Relaxed surfaces of Ba6TiCsRu4O18 (P-3m1)

Miller indices refer to the conventional cell with roughly a = 5.7 Å, c = 16.2 Å. A slab's termination, or an adsorbate's site, needn't be the most stable one. Unless it was free, the lattice is the bulk crystal's, which may come from another functional.

A (01-12) slab (36 Ba, 6 Cs, 108 O, 24 Ru and 6 Ti atoms, net moment 0.1 μB), relaxed in PBEsol with the first 108 atoms held:
180
Lattice="11.4233 0 0 0.0012 18.95 0 0 0 32.0791" pbc="T T F"
O 2.843 8.363 12.41
O 8.554 8.363 12.41
Ba 5.701 8.116 12.477
Ba 11.413 8.116 12.477
O 1.425 3.104 12.651
O 4.268 3.105 12.656
O 7.137 3.104 12.651
O 9.979 3.105 12.656
O 2.843 0.794 13.109
O 8.555 0.794 13.109
Ba 5.701 0.659 13.178
Ba 11.413 0.659 13.178
O 1.489 14.521 13.441
O 4.217 14.534 13.433
O 7.2 14.521 13.441
O 9.928 14.534 13.433
Ru 2.846 15.762 13.601
Ru 8.558 15.762 13.601
O 1.488 17.318 13.566
O 4.203 17.324 13.563
O 7.2 17.318 13.566
O 9.914 17.324 13.563
Ti 2.844 2.593 13.929
Ti 8.556 2.593 13.929
Cs 5.701 12.068 13.929
Cs 11.412 12.068 13.929
O 1.487 6.812 14.296
O 4.201 6.818 14.293
O 7.199 6.812 14.296
O 9.913 6.818 14.293
Ru 2.843 8.374 14.257
Ru 8.555 8.374 14.257
O 1.473 9.602 14.426
O 4.201 9.615 14.418
O 7.185 9.602 14.426
O 9.912 9.615 14.418
Ba 5.699 4.527 14.681
Ba 11.41 4.527 14.681
O 2.845 4.392 14.75
O 8.557 4.392 14.75
O 1.421 2.081 15.203
O 4.263 2.082 15.208
O 7.132 2.081 15.203
O 9.975 2.082 15.208
O 2.847 15.773 15.449
O 8.558 15.773 15.449
Ba 5.7 16.02 15.382
Ba 11.412 16.02 15.382
Ru 2.84 6.189 15.598
Ru 8.551 6.189 15.598
Ba 2.838 18.509 15.788
Ba 8.549 18.509 15.788
O 5.694 18.679 15.782
O 11.406 18.679 15.782
O 2.839 8.05 16.297
O 8.551 8.05 16.297
Ba 5.696 8.22 16.291
Ba 11.408 8.22 16.291
Ru 5.693 1.59 16.481
Ru 11.405 1.59 16.481
O 5.687 10.956 16.63
O 11.399 10.956 16.63
Ba 2.834 10.709 16.697
Ba 8.545 10.709 16.697
O 1.4 5.698 16.876
O 4.269 5.697 16.871
O 7.112 5.698 16.876
O 9.981 5.697 16.871
O 5.688 3.387 17.329
O 11.399 3.387 17.329
Ba 2.834 3.252 17.398
Ba 8.545 3.252 17.398
O 1.349 17.127 17.653
O 4.333 17.114 17.661
O 7.061 17.127 17.653
O 10.045 17.114 17.661
O 1.334 0.967 17.783
O 4.331 0.961 17.786
O 7.046 0.967 17.783
O 10.043 0.961 17.786
Ru 5.69 18.355 17.822
Ru 11.402 18.355 17.822
Ti 5.688 5.186 18.15
Ti 11.4 5.186 18.15
Cs 2.833 14.661 18.15
Cs 8.545 14.661 18.15
O 1.334 9.411 18.513
O 4.331 9.405 18.516
O 7.046 9.411 18.513
O 10.043 9.405 18.516
Ru 5.687 10.967 18.478
Ru 11.399 10.967 18.478
O 1.333 12.208 18.638
O 4.317 12.195 18.646
O 7.045 12.208 18.638
O 10.029 12.195 18.646
Ba 2.831 7.12 18.901
Ba 8.543 7.12 18.901
O 5.689 6.985 18.97
O 11.401 6.985 18.97
O 1.396 4.675 19.428
O 4.265 4.674 19.423
O 7.108 4.675 19.428
O 9.976 4.674 19.423
Ba 2.833 18.613 19.602
Ba 8.544 18.613 19.602
O 5.691 18.366 19.669
O 11.403 18.366 19.669
O 5.718 5.696 8.164
O 11.415 5.694 8.164
Ba 2.854 5.552 8.471
Ba 8.566 5.809 8.509
Cs 2.85 9.271 9.827
Ru 0.001 5.73 9.994
Ru 5.707 5.73 9.994
O 1.411 4.199 10.101
O 4.293 4.204 10.1
O 7.119 4.232 10.111
O 10.008 4.239 10.112
O 1.405 6.989 10.106
O 4.307 6.994 10.105
O 7.057 6.985 10.192
O 10.079 6.99 10.189
Ba 2.856 1.832 10.578
Ba 8.566 1.858 10.564
O 5.706 1.921 10.659
O 11.4 1.922 10.659
O 1.467 18.449 11.099
O 4.219 18.452 11.103
O 7.179 18.453 11.098
O 9.931 18.458 11.102
Ru 5.71 3.598 11.348
Ru 11.419 3.598 11.348
O 2.841 16.097 11.573
O 8.553 16.104 11.576
Ba 5.702 16.162 11.656
Ba 11.408 16.163 11.655
O 0.021 5.513 12.06
O 5.673 5.513 12.06
Ba 2.853 5.599 12.105
Ba 8.564 5.628 12.111
Ru 2.843 17.936 12.181
Ru 8.554 17.945 12.179
Ru 5.688 8.817 19.835
Ru 11.4 8.82 19.837
Ba 5.685 2.097 19.962
Ba 11.397 2.131 19.966
O 2.806 2.275 20.022
O 8.562 2.276 20.022
Ba 2.832 10.856 20.283
Ba 8.536 10.856 20.283
O 5.697 10.637 20.504
O 11.41 10.639 20.506
Ru 2.833 4.111 20.733
Ru 8.545 4.111 20.733
O 1.397 8.298 21.212
O 4.272 8.304 21.207
O 7.106 8.301 21.21
O 9.981 8.301 21.209
Ba 5.689 5.636 21.446
Ba 11.402 5.68 21.426
O 2.844 5.94 21.669
O 8.539 5.94 21.669
O 4.159 0.756 21.884
O 7.212 0.758 21.887
O 1.432 0.761 21.967
O 9.939 0.761 21.963
O 1.403 3.54 22.009
O 4.26 3.497 21.999
O 7.12 3.499 22
O 9.975 3.54 22.009
Ti 2.838 7.671 22.031
Ti 8.542 7.671 22.03
Ru 2.828 2.034 22.1
Ru 8.546 2.034 22.101
Cs 11.4 17.43 22.218
Ba 5.686 1.89 23.569
Ba 11.399 2.156 23.617
O 2.835 2.037 23.93
O 8.541 2.036 23.931

A (21-31) slab (36 Ba, 6 Cs, 108 O, 24 Ru and 6 Ti atoms, net moment 0.6 μB), relaxed in PBEsol with the first 73 atoms held:
180
Lattice="15.1248 0 0 -5.3782 16.2513 0 0 0 29.0044" pbc="T T F"
O 1.692 11.695 12.235
Ba -0.009 9.615 12.327
O 9.147 11.685 12.328
O 7.604 9.349 12.356
Ba 8.618 0.111 12.479
O -4.32 16.213 12.466
Cs 11.868 6.955 12.644
Ba -0.007 13.8 12.809
O 7.552 13.948 12.822
O 1.007 4.561 12.932
O -0.536 2.225 12.96
Ba 8.62 4.295 12.96
O 6.918 2.215 13.053
O 4.257 11.601 13.119
Ru 5.376 0.97 13.206
O 2.716 9.273 13.162
O 10.182 9.263 13.244
Ba -3.254 11.44 13.161
O -1.635 16.105 13.395
O 5.944 16.107 13.381
Ru 5.378 3.517 13.5
Ru 8.629 10.181 13.646
Ti -3.248 14.974 13.573
O 2.686 13.842 13.765
O 10.265 13.844 13.751
O 3.826 4.434 13.902
Ru 8.632 12.727 13.94
O 9.751 2.096 14.027
Ba 2.136 2.257 13.985
O 11.292 4.425 13.984
O 7.089 11.483 14.093
O -2.124 9.136 14.214
Ba 5.388 9.402 14.186
O -0.582 11.472 14.186
O 1.077 16.001 14.324
Ba 8.636 16.149 14.337
Cs 2.14 6.742 14.502
Ba 5.39 13.587 14.667
O -2.176 13.735 14.68
O 4.861 2.013 14.818
Ba -1.108 4.082 14.819
O 6.404 4.348 14.79
O 12.315 2.002 14.911
O 8.112 9.06 15.02
Ba 2.143 11.227 15.02
O 9.654 11.388 14.978
Ru 10.772 0.757 15.064
O 0.453 9.05 15.103
O -3.784 15.894 15.239
O 3.761 15.892 15.254
Ru 10.775 3.304 15.359
Ti 2.149 14.762 15.431
Ru -1.099 9.968 15.504
O 0.536 13.631 15.609
O 8.082 13.629 15.623
Ba 7.533 2.044 15.843
O 1.564 4.212 15.843
O 9.223 4.221 15.76
Ru -1.096 12.514 15.799
O 0.023 1.883 15.885
Ba 10.785 9.189 16.044
O -2.639 11.27 15.951
O 4.815 11.259 16.044
O 3.273 8.924 16.072
O 6.474 15.788 16.182
Ba -1.092 15.936 16.196
Cs 7.536 6.529 16.361
Ba -4.338 13.374 16.525
O 3.221 13.522 16.539
O 11.8 4.135 16.649
O 10.258 1.8 16.677
Ba 4.288 3.87 16.677
O 2.587 1.789 16.77
O 10.161 5.426 8.22
O 1.797 14.169 8.527
O 8.673 2.882 8.731
O 11.778 9.728 8.745
O -1.679 12.129 8.703
Cs 1.047 7.552 8.92
Ba 4.319 14.254 9.283
O 10.944 2.873 9.41
O -3.272 14.527 9.445
Ru 9.685 4.364 9.465
Ba 12.898 4.647 9.53
O -0.6 9.62 9.497
Ba 0.935 11.855 9.477
Ru 9.594 1.449 9.62
O 8.013 0.258 9.65
Ru -2.155 10.544 9.807
Ti 1.233 15.151 9.883
O -0.529 14.37 10.064
O 0.494 4.944 10.237
Ru -2.181 13.226 10.186
O 6.911 13.994 10.218
O 13.983 2.566 10.31
O 8.152 4.936 10.333
Ba 6.645 2.665 10.44
O -3.655 11.905 10.389
O 3.753 11.952 10.448
O 10.755 0.117 10.531
O 2.136 9.556 10.5
Ba 10.043 9.722 10.658
Ba 3.181 0.216 10.789
Cs 6.481 7.198 10.787
O 10.639 4.922 10.974
Ba 9.744 13.978 10.991
O 1.496 2.412 11.12
O 2.152 14.209 11.135
O 9.133 2.352 11.215
O -1.107 11.784 11.164
O -2.664 9.476 11.314
O 13.536 0.005 11.432
Ru -0.127 1.251 11.376
Ba 3.029 4.508 11.432
O 4.809 9.463 11.433
O 5.874 0.169 11.464
Ba 6.369 11.715 11.484
Ru -0.023 3.719 11.568
Ti 6.527 15.132 11.569
Ru 3.234 10.378 11.738
O 4.838 14.064 11.934
O 13.546 4.672 12.016
O -2.676 14.033 11.983
O 4.336 2.349 12.11
Ba 11.802 2.385 12.106
O 5.819 4.667 12.052
Ru 3.237 12.919 12.125
Ru 1.043 0.564 16.879
O -0.061 11.133 16.893
Ba 7.595 11.076 16.913
O -1.545 8.82 16.953
O 5.853 8.818 16.987
O 1.57 15.699 17.023
O 9.189 15.67 17.07
Ru 1.053 3.11 17.275
Ru 4.302 9.781 17.433
Ti 7.506 14.598 17.436
Ba 13.046 1.765 17.521
O -1.599 13.311 17.541
O -0.53 4.014 17.561
Ba 1.279 8.93 17.602
Ru 4.408 12.241 17.624
O 5.866 13.484 17.574
O 6.993 4.041 17.728
O 10.267 11.143 17.774
O 5.433 1.723 17.872
O 2.776 11.092 17.855
O -3.249 15.522 17.863
O 8.738 8.565 18.049
Ba 4.293 15.752 18.013
Ba 1.096 13.243 18.213
Ba 9.42 3.751 18.323
Cs 12.967 6.29 18.262
O 2.163 3.861 18.485
O 8.648 13.362 18.474
O 0.523 1.522 18.553
O 7.896 1.573 18.606
Ba -2.367 10.809 18.567
O 11.225 8.544 18.668
O 5.438 10.928 18.682
Ru 6.464 0.219 18.818
O 3.779 8.643 18.773
O 7.115 15.736 18.785
O -0.572 15.353 18.944
Ti -2.339 14.581 19.121
Ru 6.45 2.992 19.225
Ru 9.804 12.011 19.376
O -3.745 13.219 19.357
O 4.912 3.823 19.499
Ba 6.42 8.788 19.501
Ba 3.33 1.656 19.567
Ru 9.697 9.099 19.558
O 8.449 10.594 19.604
O 2.187 15.183 19.558
Ba 9.701 15.474 19.731
O 5.999 1.357 20.266
O 7.707 3.69 20.26
O 10.724 10.579 20.272
O -2.901 15.573 20.47
O 9.247 8.015 20.786
